Relaxed structures: Pm-3m PrMg(100) on Fm-3m HfN(100)

5 cells of PrMg(100) on 8 of HfN(100), with [02-1] along [001]; the film is strained by +3.3% and +3.3% in the plane and −6.4% along its normal. The learned potential PET-MAD placed the film on the substrate, for up to three pairs of terminations. DFT then relaxed up to 6 Å on each side of the interface, with the rest of the substrate held and the rest of the film rigid, and the same atoms of each slab alone.

The interface (48 Hf, 15 Mg, 48 N and 15 Pr atoms), relaxed in r2SCAN+rVV10:
126
Lattice="6.3839 6.3839 0 -6.3839 6.3839 0 0 0 35.84" pbc="T T F"
N -3.185 3.192 6.682
N 0.007 3.192 6.682
N -6.377 6.384 6.682
N -3.185 6.384 6.682
N 0.007 6.384 6.682
N 3.198 6.384 6.682
N -3.185 9.576 6.682
N 0.007 9.576 6.682
Hf -1.591 1.596 6.883
Hf -4.783 4.788 6.883
Hf -1.591 4.788 6.883
Hf 1.601 4.788 6.883
Hf -4.783 7.98 6.883
Hf -1.591 7.98 6.883
Hf 1.601 7.98 6.883
Hf -1.591 11.172 6.883
N -1.592 1.595 9.021
Hf -3.19 3.191 9.042
Hf 0.002 3.191 9.042
N -4.784 4.787 9.021
N -1.592 4.787 9.021
N 1.6 4.787 9.021
Hf -6.382 6.383 9.042
Hf -3.19 6.383 9.042
Hf 0.002 6.383 9.042
Hf 3.194 6.383 9.042
N -4.784 7.979 9.021
N -1.592 7.979 9.021
N 1.6 7.979 9.021
Hf -3.19 9.575 9.042
Hf 0.002 9.575 9.042
N -1.592 11.171 9.021
N 0 0 11.294
Hf -1.596 1.596 11.294
Hf 1.596 1.596 11.294
N -3.192 3.192 11.294
N 0 3.192 11.294
N 3.192 3.192 11.294
Hf -4.788 4.788 11.294
Hf -1.596 4.788 11.294
Hf 1.596 4.788 11.294
Hf 4.788 4.788 11.294
N -3.192 6.384 11.294
N 0 6.384 11.294
N 3.192 6.384 11.294
Hf -1.596 7.98 11.294
Hf 1.596 7.98 11.294
N 0 9.576 11.294
N -1.598 1.599 13.503
N 1.594 1.601 13.517
N -4.785 4.788 13.503
N -1.597 4.786 13.511
N 1.594 4.786 13.504
N 4.79 4.791 13.503
N -1.598 7.988 13.508
N 1.597 7.983 13.498
Hf -0.002 0.002 13.561
Hf -3.189 3.193 13.555
Hf 0 3.199 13.559
Hf 3.19 3.195 13.565
Hf -3.19 6.386 13.558
Hf -0.002 6.384 13.559
Hf 3.189 6.386 13.564
Hf 0.003 9.576 13.559
Hf -1.575 1.604 15.781
Hf -4.782 4.807 15.786
Hf -1.597 4.801 15.791
Hf 1.587 4.788 15.788
Hf 4.781 4.787 15.783
Hf -4.783 7.978 15.803
Hf -1.607 7.973 15.787
Hf 1.594 7.986 15.774
N 0.001 0.002 15.89
N -3.184 3.199 15.868
N 0.001 3.194 15.895
N 3.19 3.193 15.895
N -3.19 6.389 15.914
N -0.003 6.397 15.901
N 3.196 6.389 15.867
N -0.008 9.575 15.875
N -1.598 4.785 18.046
N 1.594 4.827 18.006
N 4.766 4.797 18.007
N -1.581 7.988 18.037
N 1.629 7.995 17.982
N 4.801 7.962 17.989
N 1.568 11.175 17.98
N 1.594 1.593 18.073
Hf -3.165 3.219 18.085
Hf -6.361 6.389 18.12
Hf -0.024 6.402 18.133
Hf 3.18 6.395 18.074
Hf -3.203 9.547 18.123
Hf -0.013 9.564 18.085
Hf 0.008 3.216 18.151
Hf -3.17 6.39 18.188
Mg -1.53 1.556 20.234
Mg 4.628 4.699 20.241
Mg 1.531 11.068 20.226
Mg 1.465 4.937 20.33
Mg 1.759 8.134 20.259
Pr 1.749 1.759 20.914
Pr -1.786 4.682 20.917
Pr -1.324 7.949 20.947
Pr 3.221 6.525 22.493
Pr -0.087 12.272 22.561
Mg -0.847 2.462 23.247
Mg 1.537 9.285 23.387
Mg 0.315 5.289 23.602
Mg -3.319 6.469 23.647
Mg -2.318 9.969 23.559
Pr 1.611 2.658 25.672
Pr -2.22 3.934 25.672
Pr 2.887 6.488 25.672
Pr -0.943 7.765 25.672
Pr 0.334 11.595 25.672
Mg -0.939 1.379 27.535
Mg 0.338 5.21 27.535
Mg -3.493 6.487 27.535
Mg 1.614 9.04 27.535
Mg -2.216 10.317 27.535
Pr 1.613 2.651 29.298
Pr -2.217 3.928 29.298
Pr 2.89 6.482 29.298
Pr -0.941 7.759 29.298
Pr 0.336 11.589 29.298

The strained slab of Pm-3m PrMg(100) alone (15 Mg and 15 Pr atoms), relaxed in r2SCAN+rVV10:
30
Lattice="6.3839 6.3839 0 -6.3839 6.3839 0 0 0 22.4" pbc="T T F"
Mg -0.873 1.647 6.535
Mg 0.363 5.397 6.535
Mg -3.44 6.719 6.546
Mg 1.665 9.289 6.525
Mg -2.166 10.505 6.529
Pr 2.937 6.71 8.433
Pr 0.376 11.826 8.446
Pr 1.663 2.886 8.461
Pr -2.179 4.159 8.459
Pr -0.882 7.988 8.451
Mg -0.893 1.611 10.359
Mg 0.389 5.443 10.36
Mg -3.444 6.718 10.355
Mg 1.663 9.27 10.362
Mg -2.166 10.551 10.36
Pr 1.662 2.892 12.248
Pr -2.168 4.168 12.248
Pr 2.939 6.722 12.248
Pr -0.892 7.999 12.248
Pr 0.385 11.829 12.248
Mg -0.888 1.613 14.111
Mg 0.389 5.444 14.111
Mg -3.441 6.721 14.111
Mg 1.666 9.274 14.111
Mg -2.165 10.551 14.111
Pr 1.664 2.885 15.875
Pr -2.166 4.162 15.875
Pr 2.941 6.716 15.875
Pr -0.889 7.993 15.875
Pr 0.387 11.823 15.875

The interface (48 Hf, 15 Mg, 48 N and 15 Pr atoms), relaxed in r2SCAN+rVV10:
126
Lattice="6.3839 6.3839 0 -6.3839 6.3839 0 0 0 38.4" pbc="T T F"
N -3.185 3.192 7.273
N 0.007 3.192 7.273
N -6.377 6.384 7.273
N -3.185 6.384 7.273
N 0.007 6.384 7.273
N 3.198 6.384 7.273
N -3.185 9.576 7.273
N 0.007 9.576 7.273
Hf -1.591 1.596 7.474
Hf -4.783 4.788 7.474
Hf -1.591 4.788 7.474
Hf 1.601 4.788 7.474
Hf -4.783 7.98 7.474
Hf -1.591 7.98 7.474
Hf 1.601 7.98 7.474
Hf -1.591 11.172 7.474
N -1.592 1.595 9.613
Hf -3.19 3.191 9.634
Hf 0.002 3.191 9.634
N -4.784 4.787 9.613
N -1.592 4.787 9.613
N 1.6 4.787 9.613
Hf -6.382 6.383 9.634
Hf -3.19 6.383 9.634
Hf 0.002 6.383 9.634
Hf 3.194 6.383 9.634
N -4.784 7.979 9.613
N -1.592 7.979 9.613
N 1.6 7.979 9.613
Hf -3.19 9.575 9.634
Hf 0.002 9.575 9.634
N -1.592 11.171 9.613
N 0 0 11.886
Hf -1.596 1.596 11.886
Hf 1.596 1.596 11.886
N -3.192 3.192 11.886
N 0 3.192 11.886
N 3.192 3.192 11.886
Hf -4.788 4.788 11.886
Hf -1.596 4.788 11.886
Hf 1.596 4.788 11.886
Hf 4.788 4.788 11.886
N -3.192 6.384 11.886
N 0 6.384 11.886
N 3.192 6.384 11.886
Hf -1.596 7.98 11.886
Hf 1.596 7.98 11.886
N 0 9.576 11.886
N -1.594 1.598 14.06
N -1.599 4.79 14.097
N 1.593 4.79 14.087
N 4.787 4.79 14.059
N -4.787 7.976 14.063
N -1.593 7.975 14.095
N 1.592 7.982 14.093
N 1.595 11.17 14.088
Hf -0.008 0.01 14.159
Hf -3.184 3.189 14.167
Hf -0.005 3.184 14.164
Hf -3.189 6.394 14.162
Hf -0.006 6.381 14.165
Hf 3.2 6.384 14.164
Hf -3.191 9.573 14.165
Hf -0.01 9.572 14.164
Hf 1.606 1.613 16.325
Hf 4.757 8.006 16.317
Hf -1.598 11.148 16.315
Hf -4.773 4.794 16.381
Hf -1.593 4.808 16.39
Hf 1.571 4.785 16.378
N 6.381 6.386 16.43
Hf -1.581 7.961 16.388
Hf 1.592 7.963 16.388
N -0.013 3.192 16.494
N -3.201 6.393 16.508
N 0.008 6.378 16.541
N 3.188 6.369 16.479
N -3.19 9.576 16.465
N 0.012 9.58 16.47
N 3.18 9.585 16.481
Hf -0.038 0.045 18.559
N 1.564 1.61 18.579
N -4.825 4.83 18.62
Hf 3.234 6.336 18.645
N 1.638 7.962 18.64
N 4.774 7.964 18.588
Hf -3.181 9.579 18.623
N -1.58 11.184 18.559
Hf -3.207 3.222 18.669
Hf -0.027 3.154 18.684
N 1.609 4.74 18.651
N -1.614 4.785 18.66
Hf -3.218 6.428 18.73
N -1.589 8.003 18.671
Hf 0.017 9.579 18.661
Hf 0.018 6.369 18.785
Pr 2.102 7.936 21.347
Pr 1.133 11.46 21.253
Pr 1.68 4.29 21.385
Pr -1.766 4.723 21.42
Pr -1.51 8.31 21.409
Mg -0.686 1.757 22.837
Mg 4.371 5.036 23.207
Mg -3.824 7.266 23.42
Mg 0.236 6.341 23.666
Mg 1.316 9.824 23.898
Pr 1.487 3.579 25.198
Pr -2.31 4.783 25.269
Pr 2.913 7.315 25.317
Pr -1.282 8.698 25.329
Pr 0.201 12.549 25.461
Mg -1.069 2.282 27.161
Mg 4.038 4.835 27.161
Mg 0.208 6.112 27.161
Mg -3.623 7.389 27.161
Mg 1.485 9.942 27.161
Pr 1.483 3.557 29.08
Pr -2.348 4.834 29.08
Pr 2.759 7.388 29.08
Pr -1.071 8.664 29.08
Pr 0.206 12.495 29.08
Mg -1.069 2.276 30.999
Mg 4.038 4.829 30.999
Mg 0.207 6.106 30.999
Mg -3.623 7.383 30.999
Mg 1.484 9.936 30.999

The strained slab of Pm-3m PrMg(100) alone (15 Mg and 15 Pr atoms), relaxed in r2SCAN+rVV10:
30
Lattice="6.3839 6.3839 0 -6.3839 6.3839 0 0 0 22.4" pbc="T T F"
Pr 1.406 3.554 6.522
Pr -2.424 4.83 6.522
Pr 2.683 7.384 6.522
Pr -1.147 8.661 6.522
Pr 0.13 12.491 6.522
Mg -1.146 2.28 8.297
Mg 3.961 4.834 8.297
Mg 0.131 6.111 8.297
Mg -3.7 7.388 8.297
Mg 1.407 9.941 8.297
Pr 1.405 3.559 10.16
Pr -2.425 4.836 10.16
Pr 2.682 7.389 10.16
Pr -1.149 8.666 10.16
Pr 0.128 12.497 10.16
Mg -1.145 2.282 12.04
Mg 3.962 4.836 12.04
Mg 0.132 6.112 12.04
Mg -3.698 7.389 12.04
Mg 1.409 9.943 12.04
Pr 1.407 3.558 13.959
Pr -2.424 4.834 13.959
Pr 2.683 7.388 13.959
Pr -1.147 8.665 13.959
Pr 0.13 12.495 13.959
Mg -1.145 2.276 15.878
Mg 3.962 4.83 15.878
Mg 0.132 6.106 15.878
Mg -3.699 7.383 15.878
Mg 1.408 9.937 15.878
